Relaxed surfaces of Hf2NbAl (Cmcm)

Miller indices refer to the conventional cell with roughly a = 6.3 Å, b = 10.0 Å, c = 4.9 Å. A slab's termination, or an adsorbate's site, needn't be the most stable one. Unless it was free, the lattice is the bulk crystal's, which may come from another functional.

A (110) slab (6 Al, 12 Hf and 6 Nb atoms), relaxed in r2SCAN:
24
Lattice="4.8896 0 0 0 5.8939 0 0 0 29.5758" pbc="T T F"
Hf 1.222 1.743 7.531
Al 1.222 4.73 7.725
Hf 3.667 3.465 8.539
Nb 3.667 0.618 8.724
Nb 1.222 2.88 10.146
Hf 1.222 0.026 10.275
Al 3.667 4.535 11.209
Hf 3.667 1.666 11.391
Hf 1.222 4.231 12.833
Al 1.222 1.358 12.991
Hf 3.667 0.01 13.929
Nb 3.667 3.007 14.034
Nb 1.222 5.35 15.541
Hf 1.222 2.453 15.647
Al 3.667 1.105 16.585
Hf 3.667 4.126 16.743
Hf 1.222 0.797 18.185
Al 1.222 3.822 18.367
Hf 3.667 2.437 19.3
Nb 3.667 5.477 19.43
Nb 1.222 1.846 20.852
Hf 1.222 4.892 21.037
Al 3.667 3.627 21.851
Hf 3.667 0.72 22.045

A (010) slab (6 Al, 12 Hf and 6 Nb atoms), relaxed in r2SCAN:
24
Lattice="4.8896 0 0 0 6.3593 0 0 0 28.1384" pbc="T T F"
Al 3.667 0 7.513
Nb 3.667 3.18 7.84
Hf 1.222 1.546 8.111
Hf 1.222 4.813 8.111
Hf 3.667 1.527 10.142
Hf 3.667 4.832 10.142
Nb 1.222 3.18 10.499
Al 1.222 0 10.681
Al 3.667 3.18 12.486
Nb 3.667 0 12.713
Hf 1.222 1.648 13.052
Hf 1.222 4.711 13.052
Hf 3.667 1.648 15.086
Hf 3.667 4.711 15.086
Nb 1.222 0 15.426
Al 1.222 3.18 15.653
Al 3.667 0 17.457
Nb 3.667 3.18 17.639
Hf 1.222 1.527 17.996
Hf 1.222 4.832 17.996
Hf 3.667 1.546 20.028
Hf 3.667 4.813 20.028
Nb 1.222 3.18 20.298
Al 1.222 0 20.626

A (001) slab (6 Al, 12 Hf and 6 Nb atoms), relaxed in r2SCAN:
24
Lattice="5.8939 0 0 -2.4632 5.3545 0 0 0 27.2241" pbc="T T F"
Hf 1.637 0.805 7.531
Al 4.537 0.869 7.492
Hf 3.383 3.531 7.531
Nb 0.398 3.521 7.67
Hf -0.033 1.848 9.932
Nb 2.868 1.938 9.923
Al -1.133 4.503 9.927
Hf 1.738 4.612 9.932
Hf 1.682 0.748 12.389
Al 4.551 0.861 12.385
Nb 0.528 3.438 12.415
Hf 3.454 3.514 12.389
Hf -0.023 1.84 14.835
Nb 2.902 1.917 14.809
Al -1.12 4.494 14.839
Hf 1.749 4.607 14.835
Hf 1.693 0.742 17.292
Al 4.564 0.852 17.297
Nb 0.562 3.416 17.301
Hf 3.464 3.507 17.292
Nb 3.032 1.833 19.554
Hf 0.047 1.823 19.693
Al -1.106 4.485 19.732
Hf 1.794 4.549 19.693

A (221) slab (10 Al, 20 Hf and 10 Nb atoms), relaxed in r2SCAN:
40
Lattice="5.8939 0 0 2.4632 11.1492 0 0 0 24.7394" pbc="T T F"
Hf 2.58 4.84 7.569
Hf 6.715 10.415 7.588
Al 3.834 10.6 7.574
Nb 5.43 4.903 7.761
Hf 4.171 7.617 7.751
Hf 5.822 1.966 7.858
Al 7.099 7.43 7.875
Nb 2.993 1.879 7.966
Al 1.34 3.671 9.845
Hf 2.403 9.215 9.828
Nb 5.326 9.214 9.822
Hf 4.235 3.581 9.999
Nb 3.038 6.274 10.047
Hf 1.618 0.768 10.138
Al 4.512 0.657 10.158
Hf 5.911 6.242 10.19
Hf 5.88 2.344 12.245
Al 7.233 7.909 12.177
Nb 2.893 2.296 12.302
Hf 4.193 7.853 12.271
Nb 3.001 10.571 12.438
Hf 1.701 5.013 12.469
Hf 5.908 10.522 12.494
Al 4.555 4.958 12.563
Hf 5.877 6.624 14.549
Hf 1.813 0.95 14.601
Al 4.813 1.06 14.581
Nb 2.856 6.593 14.692
Hf 7.552 9.286 14.74
Hf 3.491 3.651 14.912
Nb 6.462 3.652 14.917
Al 4.554 9.196 14.894
Nb 2.901 10.988 16.774
Al 4.688 5.436 16.864
Hf 5.966 10.901 16.882
Hf 1.723 5.249 16.988
Nb 6.358 7.963 16.979
Al 2.06 2.266 17.166
Hf 5.073 2.452 17.152
Hf 3.314 8.026 17.17

A (111) slab (6 Al, 12 Hf and 6 Nb atoms), relaxed in r2SCAN:
24
Lattice="5.8939 0 0 2.4632 7.2512 0 0 0 25.1741" pbc="T T F"
Hf 5.134 5.743 7.621
Nb 7.864 5.815 7.855
Hf 4.157 1.063 8.563
Al 1.203 0.732 8.696
Hf 6.73 3.637 9.304
Al 3.824 3.868 9.334
Nb 5.544 6.195 10.343
Hf 2.504 6.121 10.529
Hf 2.455 1.794 11.097
Nb 5.336 1.759 11.127
Al 6.998 4.121 12.242
Hf 4.154 4.222 12.224
Hf 6.667 6.983 12.95
Al 3.822 7.084 12.932
Nb 3.021 2.195 14.047
Hf 5.902 2.16 14.077
Hf 2.422 5.085 14.646
Nb 5.276 5.01 14.831
Al 4.533 0.086 15.84
Hf 1.627 0.317 15.87
Al 1.26 3.222 16.478
Hf 4.201 2.891 16.611
Nb 2.956 5.39 17.32
Hf 5.687 5.462 17.553

A (041) slab (10 Al, 20 Hf and 10 Nb atoms), relaxed in r2SCAN:
40
Lattice="6.3593 0 0 -3.1797 10.9664 0 0 0 24.679" pbc="T T F"
Hf 1.641 3.865 7.664
Hf 4.718 3.865 7.664
Nb 3.18 9.245 7.732
Al 0 9.302 7.718
Al 3.18 6.291 8.093
Hf 1.574 0.675 8.261
Hf 4.786 0.675 8.261
Nb 0 6.185 8.334
Nb 0 2.739 9.662
Al 3.18 2.59 9.825
Hf -1.648 8.14 9.774
Hf 1.648 8.14 9.774
Al 3.18 10.563 10.368
Hf 1.657 5.053 10.467
Hf 4.702 5.053 10.467
Nb 0 10.532 10.547
Nb 0 7.013 11.911
Hf 1.542 1.549 11.964
Hf 4.817 1.549 11.964
Al 3.18 6.972 12.098
Al 0 3.995 12.581
Hf -1.638 9.418 12.715
Hf 1.638 9.418 12.715
Nb 3.18 3.953 12.768
Nb 3.18 0.434 14.132
Hf -1.522 5.914 14.212
Hf 1.522 5.914 14.212
Al 0 0.403 14.311
Hf 1.532 2.827 14.905
Hf 4.828 2.827 14.905
Al 0 8.377 14.854
Nb 3.18 8.227 15.017
Nb 3.18 4.782 16.345
Hf -1.606 10.292 16.418
Hf 1.606 10.292 16.418
Al 0 4.676 16.586
Nb 0 1.722 16.947
Al 3.18 1.664 16.961
Hf -1.538 7.101 17.015
Hf 1.538 7.101 17.015
